Relaxed point defects in PSbIn2 (I-42d)

Each is one defect in a periodic cell, named by the atoms that it adds and removes. Nearby atoms may have rearranged, and its site needn't be the most stable one. Unless it was free, the lattice is the bulk crystal's, which may come from another functional.

One interstitial In atom (In65P32Sb32, charge +3), relaxed in r2SCAN+rVV10:
129
Lattice="0 -12.4159 -12.3226 -12.4159 0 -12.3226 12.4159 0 -12.3226" pbc="T T T"
In -1.562 -10.646 -32.36
Sb -0.041 -12.411 -30.796
P 3.086 -9.319 -30.806
In -4.449 -10.865 -29.258
In 1.752 -10.87 -29.267
In -1.77 -7.775 -29.312
P -3.118 -12.398 -27.7
P 3.084 -12.414 -27.72
Sb -0.037 -9.32 -27.735
Sb 6.194 -9.302 -27.723
In -1.544 -4.9 -26.37
In 1.602 -7.604 -26.258
In -7.758 -11.08 -26.18
In -1.552 -11.085 -26.163
In 4.613 -11.044 -26.195
In -4.697 -7.547 -26.2
Sb -3.161 -9.326 -24.672
P 6.158 -12.379 -24.618
Sb 3.084 -9.3 -24.605
P -0.018 -6.226 -24.611
P 6.21 -6.206 -24.637
In -4.875 -10.885 -23.092
In 1.338 -10.899 -23.096
In -11.082 -10.83 -23.107
In 7.542 -10.83 -23.112
In -1.37 -7.932 -23.074
In -7.593 -7.772 -23.098
In 4.898 -7.768 -23.106
In -4.993 -4.653 -23.098
In -1.539 -4.657 -23.104
In 1.604 -4.656 -23.093
In -1.376 -1.395 -23.113
P -6.253 -9.345 -21.575
P 6.206 -9.313 -21.551
P 12.403 -9.309 -21.563
Sb 9.308 -6.209 -21.565
P -0.014 -3.092 -21.589
P 6.208 -3.111 -21.563
Sb 3.098 -12.414 -21.539
Sb 9.245 -12.404 -21.533
P 0.014 -9.362 -21.519
Sb 3.168 -6.268 -21.486
Sb -3.19 -6.224 -21.448
In -7.813 -10.69 -20.022
In -1.567 -10.708 -20.01
In 4.654 -10.651 -20.016
In -10.876 -7.975 -20.021
In 1.55 -8.002 -19.998
In 7.765 -7.965 -20.028
In -7.807 -4.449 -20.037
In 4.685 -4.432 -19.998
In -4.699 -1.761 -19.994
In -4.822 -8.144 -19.871
In 1.605 -1.711 -19.944
In -1.548 -4.416 -19.833
Sb 6.19 -12.405 -18.462
P -3.088 -9.333 -18.466
P 3.108 -9.319 -18.466
P 9.296 -9.33 -18.496
Sb -6.218 -6.171 -18.479
Sb 6.202 -6.224 -18.477
P 3.114 -3.123 -18.458
Sb 6.194 -0.009 -18.493
Sb 0.025 -6.238 -18.444
P -3.147 -3.058 -18.428
In -7.976 -7.772 -16.961
In -10.658 -4.673 -16.969
In 7.968 -4.658 -16.978
In -4.479 -10.866 -16.945
In 1.763 -10.871 -16.936
In -1.78 -7.756 -16.916
In 4.439 -7.755 -16.93
In -4.448 -4.66 -16.903
In 1.762 -4.652 -16.907
In -7.983 -1.553 -16.941
In -1.773 -1.532 -16.89
In 4.439 -1.536 -16.93
P 9.271 -6.253 -15.451
P -3.095 -12.395 -15.415
Sb 0.007 -9.305 -15.416
Sb 6.194 -9.323 -15.407
P -9.299 -6.196 -15.42
P -3.109 -6.209 -15.387
P 3.102 -6.21 -15.391
Sb -6.213 -3.091 -15.406
Sb -0.013 -3.109 -15.39
Sb 6.201 -3.136 -15.407
P -9.313 -0.001 -15.396
In 7.59 -1.165 -13.999
In -1.562 -11.028 -13.873
In -4.667 -7.548 -13.857
In 1.538 -7.543 -13.858
In -7.722 -4.885 -13.884
In -10.878 -1.319 -13.868
In -4.663 -1.343 -13.851
In 1.533 -1.342 -13.862
In -1.555 -4.871 -13.847
In 4.625 -4.862 -13.841
Sb -9.251 -3.062 -12.396
Sb 9.215 -3.092 -12.443
P -0.001 -12.377 -12.35
Sb -3.11 -9.297 -12.32
Sb 3.095 -9.317 -12.341
P -0.005 -6.211 -12.316
P 6.174 -6.231 -12.321
Sb -3.11 -3.105 -12.328
Sb 3.078 -3.099 -12.32
P -6.212 0 -12.317
P -0.01 -0.009 -12.312
In -1.347 -7.752 -10.778
In -4.858 -4.653 -10.781
In 1.324 -4.654 -10.78
In -7.524 -1.556 -10.775
In -1.349 -1.572 -10.783
In 4.821 -1.55 -10.781
Sb -9.335 -0.019 -9.282
Sb -3.11 -0.018 -9.25
Sb 3.076 -6.215 -9.245
P -0.004 -3.104 -9.238
P 6.17 -3.08 -9.225
In -1.562 -4.445 -7.714
In -4.66 -1.766 -7.706
In 1.542 -1.771 -7.699
Sb -0.013 -6.207 -6.176
P -3.11 -3.105 -6.171
P 3.095 -3.103 -6.156
Sb 0.005 -0.012 -6.142
In -1.786 -1.554 -4.64
Sb 0.022 -3.077 -3.117

One interstitial In atom (In65P32Sb32, charge +2, atomic moments summing to 0.6 μB), relaxed in r2SCAN+rVV10:
129
Lattice="0 -12.4159 -12.3226 -12.4159 0 -12.3226 12.4159 0 -12.3226" pbc="T T T"
In -1.556 -10.644 -32.349
Sb -0.029 -12.41 -30.796
P 3.081 -9.314 -30.799
In -4.445 -10.866 -29.262
In 1.745 -10.868 -29.265
In -1.769 -7.767 -29.297
P -9.311 -12.413 -27.721
P -3.117 -12.407 -27.706
P 3.082 -12.411 -27.721
Sb -0.034 -9.322 -27.738
Sb 6.186 -9.306 -27.724
In -1.537 -4.87 -26.344
In -7.755 -11.074 -26.182
In -1.553 -11.085 -26.172
In 4.613 -11.046 -26.191
In 1.572 -7.597 -26.244
In -4.684 -7.546 -26.195
Sb -3.151 -9.327 -24.665
P -6.211 -12.413 -24.639
P 6.157 -12.381 -24.625
Sb 3.082 -9.3 -24.619
P 0.005 -6.231 -24.637
P 6.207 -6.207 -24.638
In -4.881 -10.875 -23.087
In 1.339 -10.887 -23.098
In -11.073 -10.831 -23.105
In 7.542 -10.842 -23.113
In -1.372 -7.903 -23.072
In -7.578 -7.765 -23.1
In 4.89 -7.775 -23.11
In -1.57 -4.659 -23.103
In 1.568 -4.656 -23.101
In -4.953 -4.645 -23.103
In -1.366 -1.419 -23.119
P -6.262 -9.345 -21.565
P 6.207 -9.316 -21.555
P 12.406 -9.307 -21.563
P 0.009 -3.088 -21.57
P 6.205 -3.107 -21.56
Sb 3.083 -0.01 -21.586
Sb 9.267 -12.401 -21.54
P 0.01 -9.356 -21.522
Sb 3.159 -6.256 -21.502
Sb -3.21 -6.279 -21.433
In -7.815 -10.68 -20.016
In -1.577 -10.687 -20.006
In 4.652 -10.653 -20.018
In -10.874 -7.97 -20.022
In 1.553 -7.995 -20.003
In 7.763 -7.967 -20.028
In -7.79 -4.447 -20.033
In 4.672 -4.428 -19.999
In -4.678 -1.761 -20.002
In 1.587 -1.716 -19.97
In -4.816 -8.113 -19.891
In -1.543 -4.443 -19.866
Sb 6.199 -12.41 -18.47
P -3.108 -9.328 -18.461
P 3.108 -9.317 -18.468
P 9.3 -9.321 -18.491
Sb -6.234 -6.184 -18.463
Sb 6.202 -6.217 -18.484
P 3.102 -3.111 -18.466
Sb 6.189 -0.003 -18.491
Sb 0.024 -6.242 -18.44
P -3.133 -3.077 -18.441
In -10.653 -4.669 -16.967
In 7.963 -4.655 -16.97
In -4.482 -10.866 -16.943
In 1.76 -10.87 -16.938
In -7.993 -7.766 -16.942
In -1.785 -7.762 -16.918
In 4.441 -7.752 -16.935
In -4.451 -4.664 -16.916
In 1.767 -4.651 -16.914
In -7.98 -1.551 -16.941
In -1.768 -1.535 -16.907
In 4.426 -1.532 -16.942
P -3.109 -12.395 -15.415
Sb -0.001 -9.31 -15.411
Sb 6.203 -9.316 -15.41
P -9.314 -6.198 -15.408
P -3.112 -6.21 -15.387
P 3.103 -6.21 -15.391
P 9.282 -6.233 -15.438
Sb -6.214 -3.096 -15.408
Sb -0.011 -3.109 -15.396
Sb 6.181 -3.127 -15.425
In 7.597 -1.198 -13.993
In -1.565 -11.044 -13.871
In -4.673 -7.552 -13.862
In 1.537 -7.545 -13.861
In -7.731 -4.883 -13.882
In -1.554 -4.869 -13.852
In -10.873 -1.321 -13.869
In -4.667 -1.343 -13.854
In 1.532 -1.341 -13.863
In 4.637 -4.862 -13.846
Sb 9.21 -3.03 -12.463
Sb -9.256 -3.063 -12.382
P 0.008 -12.374 -12.346
Sb -3.113 -9.304 -12.325
Sb 3.1 -9.309 -12.338
P -0.006 -6.21 -12.316
P 6.188 -6.221 -12.321
Sb -3.112 -3.105 -12.325
Sb 3.084 -3.1 -12.323
P -0.009 -0.005 -12.312
In -1.349 -7.758 -10.781
In -4.866 -4.651 -10.78
In 1.326 -4.651 -10.78
In -1.35 -1.565 -10.781
In 4.833 -1.553 -10.782
In -7.531 -1.546 -10.77
Sb -3.11 -6.207 -9.244
Sb 3.085 -6.209 -9.245
P -0.006 -3.102 -9.236
P 6.185 -3.084 -9.227
Sb -3.112 -0.009 -9.246
Sb 3.098 0 -9.224
In -1.563 -4.443 -7.707
In -4.666 -1.759 -7.701
In 1.543 -1.766 -7.696
Sb -0.01 -6.205 -6.169
P -3.114 -3.102 -6.168
P 3.099 -3.101 -6.159
Sb -0.002 -0.004 -6.149
In -1.789 -1.542 -4.639
Sb 0.021 -3.069 -3.125
